Relaxed crystal structures

Hf2Au2In (P42/mnm), relaxed in r2SCAN:
{"group": "P4_2/mnm", "cell": {"a": 7.548, "c": 6.98}, "sites": [["Hf", "4f", 0.1483, 0.1483, 0], ["Hf", "4g", 0.3039, 0.6961, 0], ["Au", "8j", 0.3708, 0.3708, 0.2066], ["In", "4d", 0, 0.5, 0.25]]}

Hf2Rh2Sn (P4/mbm), no spin, relaxed in r2SCAN:
{"group": "P4/mbm", "cell": {"a": 7.567, "c": 3.202}, "sites": [["Hf", "4g", 0.1636, 0.6636, 0], ["Rh", "4h", 0.3685, 0.8685, 0.5], ["Sn", "2b", 0, 0, 0.5]]}

ScHfPt2In (P42/mnm), relaxed in r2SCAN:
{"group": "P4_2/mnm", "cell": {"a": 7.556, "c": 6.675}, "sites": [["Hf", "4f", 0.1766, 0.1766, 0], ["Sc", "4g", 0.346, 0.654, 0], ["Pt", "8j", 0.3678, 0.3678, 0.2736], ["In", "4d", 0, 0.5, 0.25]]}

ThScPt2In (P42/mnm), no spin, relaxed in r2SCAN:
{"group": "P4_2/mnm", "cell": {"a": 7.732, "c": 7.255}, "sites": [["Th", "4f", 0.1633, 0.1633, 0], ["Sc", "4g", 0.3243, 0.6757, 0], ["Pt", "8j", 0.369, 0.369, 0.231], ["In", "4d", 0, 0.5, 0.25]]}

LuScPt2In (P42/mnm), relaxed in r2SCAN:
{"group": "P4_2/mnm", "cell": {"a": 7.609, "c": 6.874}, "sites": [["Lu", "4f", 0.1576, 0.1576, 0], ["Sc", "4g", 0.3215, 0.6785, 0], ["Pt", "8j", 0.3689, 0.3689, 0.229], ["In", "4d", 0, 0.5, 0.25]]}

Ti2Pd2In (P42/mnm), relaxed in r2SCAN:
{"group": "P4_2/mnm", "cell": {"a": 7.247, "c": 6.451}, "sites": [["Ti", "4f", 0.1498, 0.1498, 0], ["Ti", "4g", 0.3164, 0.6836, 0], ["Pd", "8j", 0.3688, 0.3688, 0.2194], ["In", "4d", 0, 0.5, 0.25]]}

ScTiPt2In (P42/mnm), relaxed in r2SCAN:
{"group": "P4_2/mnm", "cell": {"a": 7.448, "c": 6.477}, "sites": [["Sc", "4f", 0.1529, 0.1529, 0], ["Ti", "4g", 0.3201, 0.6799, 0], ["Pt", "8j", 0.3681, 0.3681, 0.2237], ["In", "4d", 0, 0.5, 0.25]]}

ScPt2InAl (P42/mnm), relaxed in r2SCAN:
{"group": "P4_2/mnm", "cell": {"a": 7.605, "c": 6.131}, "sites": [["Sc", "4f", 0.1581, 0.1581, 0], ["Al", "4g", 0.3466, 0.6534, 0], ["Pt", "8j", 0.3626, 0.3626, 0.2487], ["In", "4d", 0, 0.5, 0.25]]}

ScZrPt2In (P42/mnm), relaxed in r2SCAN:
{"group": "P4_2/mnm", "cell": {"a": 7.566, "c": 6.727}, "sites": [["Sc", "4f", 0.154, 0.154, 0], ["Zr", "4g", 0.3203, 0.6797, 0], ["Pt", "8j", 0.3684, 0.3684, 0.2245], ["In", "4d", 0, 0.5, 0.25]]}

LuScPt2In (P4/mbm), no spin, relaxed in r2SCAN:
{"group": "P4/mbm", "cell": {"a": 7.602, "c": 6.893}, "sites": [["Lu", "4g", 0.167, 0.667, 0], ["Sc", "4h", 0.1658, 0.6658, 0.5], ["Pt", "8k", 0.3678, 0.8678, 0.2636], ["In", "4e", 0, 0, 0.2592]]}

LuScPt2In (P4/mbm), relaxed in r2SCAN:
{"group": "P4/mbm", "cell": {"a": 7.602, "c": 6.893}, "sites": [["Lu", "4g", 0.167, 0.667, 0], ["Sc", "4h", 0.1658, 0.6658, 0.5], ["Pt", "8k", 0.3678, 0.8678, 0.2636], ["In", "4e", 0, 0, 0.2592]]}

LuScPt2In (Imm2), relaxed in r2SCAN:
{"group": "Imm2", "cell": {"a": 4.524, "b": 5.686, "c": 7.834}, "sites": [["Lu", "2b", 0, 0.5, 0.791], ["Sc", "2b", 0, 0.5, 0.1922], ["Pt", "4d", 0, 0.2296, 0.4856], ["In", "2a", 0, 0, -0.0119]]}
